Relaxed structures from a DFT study of these cases:
- Ir on Cu's site in CuAl2 (I4/mcm)
- Ir on Al's site in CuAl2 (I4/mcm)

They can include metastable forms and reference structures, such as a clean host or a free molecule. Learned potentials proposed many of the starting structures, and made any amorphous part.

A periodic cell (Al128Cu63Ir), relaxed in r2SCAN:
192
Lattice="-12.0028 0 -9.6007 0 12.0028 -9.6007 12.0028 0 -9.6007" pbc="T T T"
Al 0.963 9.947 -26.363
Al -2.056 11.04 -26.363
Al 0.961 8.045 -24.006
Al -0.959 9.95 -23.977
Al -3.958 11.042 -24.006
Al 2.053 11.044 -23.977
Cu -0.001 6.007 -22.803
Cu -3.006 9.001 -22.801
Cu 3.002 8.997 -22.801
Al 0.96 3.974 -21.601
Al 2.05 6.954 -21.602
Al -0.959 8.053 -21.607
Al -5.049 9.953 -21.602
Al 0.959 9.958 -21.595
Al -8.028 11.043 -21.601
Al -2.044 11.044 -21.595
Al 3.95 11.044 -21.607
Cu 0 6.022 -20.402
Cu -3.003 8.999 -20.402
Cu 3.003 8.999 -20.402
Al 0.941 2.044 -19.197
Al -0.96 3.974 -19.202
Al -3.961 5.042 -19.202
Al 2.044 5.045 -19.199
Al -2.05 6.954 -19.201
Al 3.958 6.957 -19.2
Al -5.045 8.044 -19.2
Al 6.961 8.041 -19.202
Al 0.959 8.053 -19.197
Al -6.957 9.959 -19.199
Al -0.959 9.958 -19.208
Al 5.049 9.953 -19.201
Al -3.95 11.044 -19.197
Al 2.044 11.044 -19.208
Al 8.028 11.043 -19.202
Al -9.959 11.061 -19.197
Cu -2.991 2.993 -18.006
Cu 2.993 2.991 -18.006
Cu -6.001 6.001 -18.001
Cu 0.001 6.007 -18
Cu 6.001 6.001 -18.001
Cu -9.011 9.01 -18.006
Cu -3.002 8.997 -18.003
Cu 3.006 9.001 -18.003
Cu 9.01 9.011 -18.006
Cu 0 0 -17.893
Al 2.056 0.963 -16.762
Al -0.963 2.056 -16.762
Al -5.04 3.959 -16.804
Al 0.961 3.959 -16.806
Al 6.954 3.955 -16.799
Al -8.048 5.049 -16.799
Al -2.047 5.046 -16.804
Al 3.959 5.04 -16.804
Al -3.955 6.954 -16.799
Al 2.05 6.951 -16.801
Al 8.044 6.962 -16.804
Al -6.962 8.044 -16.804
Al -0.961 8.045 -16.797
Al 5.049 8.048 -16.799
Al 0.959 9.95 -16.826
Al -5.051 9.953 -16.801
Al 6.957 9.956 -16.804
Al -8.043 11.042 -16.806
Al -2.053 11.044 -16.826
Al 3.958 11.042 -16.797
Cu 0 0 -15.559
Cu -3.007 3.001 -15.599
Cu 3.001 3.007 -15.599
Cu -6.001 6.001 -15.601
Cu 0 6.001 -15.601
Cu 6.001 6.001 -15.601
Cu -8.996 9.002 -15.599
Cu -3.007 9.002 -15.603
Cu 3.001 8.996 -15.603
Cu 9.002 8.996 -15.599
Al -2.053 0.959 -14.377
Al 3.958 0.961 -14.405
Al 6.957 2.047 -14.399
Al -5.051 2.05 -14.402
Al 0.959 2.053 -14.377
Al -6.962 3.959 -14.399
Al -0.961 3.958 -14.405
Al 5.049 3.955 -14.403
Al -9.956 5.046 -14.399
Al -3.955 5.049 -14.403
Al 8.044 5.04 -14.399
Al 2.05 5.051 -14.402
Al -8.048 6.954 -14.403
Al -2.047 6.957 -14.399
Al 3.959 6.962 -14.399
Al 9.953 6.951 -14.402
Al -5.04 8.044 -14.399
Al 0.961 8.043 -14.396
Al 6.954 8.048 -14.403
Al -0.963 9.947 -14.44
Al -6.951 9.953 -14.402
Al 5.046 9.956 -14.399
Al -3.959 11.042 -14.396
Al 2.056 11.04 -14.44
Cu -5.996 0.001 -13.202
Cu 0 0 -13.189
Cu 5.996 -0.001 -13.202
Cu -9.011 2.993 -13.196
Cu -3.002 3.006 -13.2
Cu 3.006 3.002 -13.2
Cu 9.01 2.991 -13.196
Cu -6.001 6.001 -13.201
Cu 0.001 5.996 -13.202
Cu 6.001 6.001 -13.201
Cu -2.991 9.01 -13.196
Cu 2.993 9.011 -13.196
Al -3.95 0.959 -12.006
Al 2.044 0.959 -11.994
Al 8.028 0.96 -12
Al -6.957 2.044 -12.004
Al -0.959 2.044 -11.994
Al 5.049 2.05 -12.001
Al -5.045 3.958 -12.002
Al 0.959 3.95 -12.006
Al 6.961 3.961 -12.001
Al -8.041 5.042 -12.001
Al -2.05 5.049 -12.001
Al 3.958 5.045 -12.002
Al 9.959 5.045 -12.004
Al -3.961 6.961 -12.001
Al 2.044 6.957 -12.004
Al 8.044 6.957 -12.002
Al -6.957 8.044 -12.002
Al -0.96 8.028 -12
Al 5.042 8.041 -12.001
Al -5.045 9.959 -12.004
Al 0.941 9.959 -12.005
Al -2.044 11.061 -12.005
Cu -5.981 0 -10.801
Cu 0 0 -10.801
Cu 5.981 0 -10.801
Cu -8.994 3.009 -10.801
Cu -3.003 3.003 -10.801
Cu 3.003 3.003 -10.801
Cu 8.994 3.009 -10.801
Cu -6.001 6.001 -10.801
Cu 0 5.981 -10.801
Cu 6.001 6.001 -10.801
Cu -3.009 8.994 -10.801
Cu 3.009 8.994 -10.801
Al 9.959 0.941 -9.596
Al -8.028 0.96 -9.602
Al -2.044 0.959 -9.607
Al 3.95 0.959 -9.596
Al 0.959 2.044 -9.607
Al 6.957 2.044 -9.598
Al -5.049 2.05 -9.6
Al -6.961 3.961 -9.601
Al -0.959 3.95 -9.596
Al 5.045 3.958 -9.599
Al -3.958 5.045 -9.599
Al 2.05 5.049 -9.6
Al -2.044 6.957 -9.598
Al 3.961 6.961 -9.601
Al 0.96 8.028 -9.602
Al -0.941 9.959 -9.596
Cu -5.996 -0.001 -8.4
Cu 0 0 -8.413
Cu 5.996 0.001 -8.4
Cu -3.006 3.002 -8.402
Cu 3.002 3.006 -8.402
Cu -0.001 5.996 -8.4
Al -3.958 0.961 -7.197
Al 2.053 0.959 -7.225
Al 8.043 0.961 -7.206
Al -6.957 2.047 -7.203
Al -0.959 2.053 -7.225
Al 5.051 2.05 -7.2
Al 0.961 3.958 -7.197
Al -2.05 5.051 -7.2
Al 2.047 6.957 -7.203
Al -0.961 8.043 -7.206
Cu -6.001 0 -6
Cu 0 0 -6.042
Cu 6.001 0 -6
Cu -3.001 3.007 -6.002
Cu 3.007 3.001 -6.002
Cu 0 6.001 -6
Al -2.056 0.963 -4.839
Al 3.959 0.961 -4.795
Al 0.963 2.056 -4.839
Al -0.961 3.959 -4.795
Cu 0 0 -3.708
Al 2.044 0.941 -2.404
Al -0.941 2.044 -2.404
Ir 0 0 -1.2

A periodic cell (Al127Cu64Ir), relaxed in r2SCAN:
192
Lattice="-12.0028 0 -9.6007 0 12.0028 -9.6007 12.0028 0 -9.6007" pbc="T T T"
Cu 0 12.002 -25.214
Al 0.956 8.053 -24.015
Al -0.949 9.958 -24.015
Al -3.955 11.047 -24.01
Al 2.04 11.042 -24.013
Cu 0.002 6.012 -22.809
Cu -2.99 9.004 -22.809
Cu 2.994 9.004 -22.807
Cu -6.003 12.001 -22.802
Cu 0.002 11.996 -22.807
Al 0.965 3.982 -21.602
Al -2.042 5.052 -21.602
Al -3.95 6.96 -21.602
Al 2.039 6.965 -21.602
Al -0.953 8.049 -21.602
Al 5.03 8.043 -21.602
Al -5.02 9.967 -21.602
Al 0.951 9.953 -21.602
Al 6.941 9.95 -21.602
Al -2.038 11.041 -21.602
Al 3.956 11.043 -21.602
Cu 0.002 6.012 -20.394
Cu -2.99 9.004 -20.394
Cu 2.994 9.004 -20.397
Cu -6.003 12.001 -20.401
Cu 0.002 11.996 -20.397
Al -10.067 10.938 -19.406
Al 0.954 2.049 -19.201
Al -0.958 3.97 -19.198
Al -3.952 5.05 -19.199
Al 2.045 5.047 -19.193
Al -2.039 6.964 -19.19
Al 3.957 6.962 -19.195
Al -5.032 8.044 -19.198
Al 6.95 8.049 -19.2
Al 0.956 8.053 -19.188
Al -6.953 9.956 -19.201
Al -0.949 9.958 -19.188
Al 5.038 9.961 -19.198
Al -3.955 11.047 -19.193
Al 2.04 11.042 -19.19
Al 8.036 11.042 -19.208
Cu 0.006 0.007 -18.016
Cu -3.001 3.004 -18
Cu 3.001 2.986 -18.007
Cu -5.999 6.001 -18
Cu 0.005 6.012 -17.985
Cu 6 6.003 -18.001
Cu -8.995 9.008 -18.016
Cu -2.99 9.007 -17.985
Cu 2.999 9.002 -17.989
Cu 9.023 9.011 -18.019
Cu 0 12.002 -17.989
Cu 5.995 12.001 -17.997
Al -11.02 9.985 -16.852
Al 2.045 0.949 -16.807
Al -0.954 2.046 -16.805
Al -5.042 3.96 -16.799
Al 0.956 3.961 -16.795
Al -2.041 5.05 -16.792
Al 3.958 5.037 -16.8
Al -3.952 6.962 -16.792
Al 2.054 6.964 -16.784
Al 8.051 6.962 -16.811
Al -6.957 8.048 -16.805
Al 5.046 8.048 -16.797
Al -0.939 8.063 -16.782
Al -5.041 9.958 -16.795
Al 0.983 9.985 -16.75
Al 6.962 9.958 -16.808
Al -8.053 11.047 -16.807
Al 3.95 11.047 -16.796
Al -2.039 11.056 -16.784
Al 9.964 11.056 -16.819
Cu -2.999 3 -15.601
Cu 2.999 2.995 -15.606
Cu -6.002 6.003 -15.601
Cu 0.009 6.022 -15.584
Cu 6.004 6.001 -15.602
Cu -9.003 9.002 -15.613
Cu -2.98 9.011 -15.584
Cu 3.007 9.008 -15.587
Cu 9.013 9.007 -15.618
Cu -6.007 12.001 -15.606
Al -2.04 0.956 -14.407
Al 3.953 0.952 -14.41
Al -5.05 2.045 -14.399
Al 0.959 2.037 -14.405
Al 6.954 2.041 -14.409
Al -0.953 3.949 -14.403
Al -6.957 3.952 -14.399
Al 5.042 3.954 -14.409
Al -9.958 5.047 -14.41
Al -3.96 5.042 -14.397
Al 2.04 5.036 -14.395
Al 8.051 5.05 -14.403
Al 3.959 6.94 -14.398
Al -8.046 6.962 -14.407
Al -2.048 6.954 -14.384
Al 9.964 6.964 -14.413
Al -5.053 8.049 -14.403
Al 6.97 8.044 -14.405
Al -6.965 9.961 -14.405
Al 5.05 9.956 -14.402
Al -3.966 11.042 -14.395
Al 0.981 8.08 -14.332
Al -0.922 9.983 -14.332
Al 1.936 10.938 -14.197
Cu 5.999 0.001 -13.202
Cu -9.004 2.999 -13.201
Cu -3.002 2.993 -13.2
Cu 3.001 2.999 -13.202
Cu 8.99 3.008 -13.203
Cu -6.009 6 -13.2
Cu -0.007 5.981 -13.2
Cu 6.008 5.989 -13.203
Cu -3.021 8.995 -13.2
Cu 3.077 8.951 -13.189
Al -3.959 0.952 -12.001
Al 2.041 0.955 -12.001
Al 8.051 0.951 -12.001
Al -6.967 2.035 -12.001
Al -0.959 2.03 -12.001
Al 5.045 2.044 -12.001
Al 11.032 2.099 -12.001
Al -5.055 3.947 -12.001
Al 0.948 3.94 -12.001
Al 6.956 3.955 -12.001
Al -8.05 5.043 -12.001
Al -2.048 5.04 -12.001
Al 3.952 5.05 -12.001
Al -3.962 6.954 -12.001
Al 2.009 6.992 -12.001
Al -0.962 8.04 -12.001
Al 5.1 8.032 -12.001
Ir 0.778 9.78 -12.001
Al -2.01 11.011 -12.001
Al 3.951 11.027 -12.001
Cu 5.999 0.001 -10.8
Cu -9.004 2.999 -10.801
Cu -3.002 2.993 -10.802
Cu 3.001 2.999 -10.8
Cu 8.99 3.008 -10.799
Cu -6.009 6 -10.802
Cu -0.007 5.981 -10.802
Cu 6.008 5.989 -10.799
Cu -3.021 8.995 -10.802
Cu 3.077 8.951 -10.813
Al 0.981 8.08 -9.67
Al -0.922 9.983 -9.67
Al -8.114 0.888 -9.618
Al -2.04 0.956 -9.595
Al 3.953 0.952 -9.592
Al 9.94 0.958 -9.604
Al -5.05 2.045 -9.602
Al 0.959 2.037 -9.597
Al 6.954 2.041 -9.593
Al -0.953 3.949 -9.599
Al -6.957 3.952 -9.602
Al 5.042 3.954 -9.593
Al -3.96 5.042 -9.605
Al 2.04 5.036 -9.607
Al 3.959 6.94 -9.604
Al -2.048 6.954 -9.618
Cu -6.016 0 -8.406
Cu -2.999 3 -8.4
Cu 2.999 2.995 -8.396
Cu 0.009 6.022 -8.418
Al 2.045 0.949 -7.195
Al -3.965 0.958 -7.199
Al 8.038 0.958 -7.202
Al -6.959 2.043 -7.212
Al -0.954 2.046 -7.197
Al 5.044 2.043 -7.189
Al -5.042 3.96 -7.203
Al 0.956 3.961 -7.207
Al -2.041 5.05 -7.21
Al 3.958 5.037 -7.202
Al 2.054 6.964 -7.218
Al -0.939 8.063 -7.22
Cu 0.006 0.007 -5.986
Cu 5.987 0 -5.995
Cu -3.001 3.004 -6.001
Cu 3.001 2.986 -5.995
Cu 0.005 6.012 -6.017
Al 3.889 0.888 -4.783
Al -2.062 0.958 -4.797
Al 0.954 2.049 -4.801
Al -0.958 3.97 -4.804
Cu -0.051 0.077 -3.588
Al 2.025 0.95 -2.4
Cu -0.051 0.077 -1.212
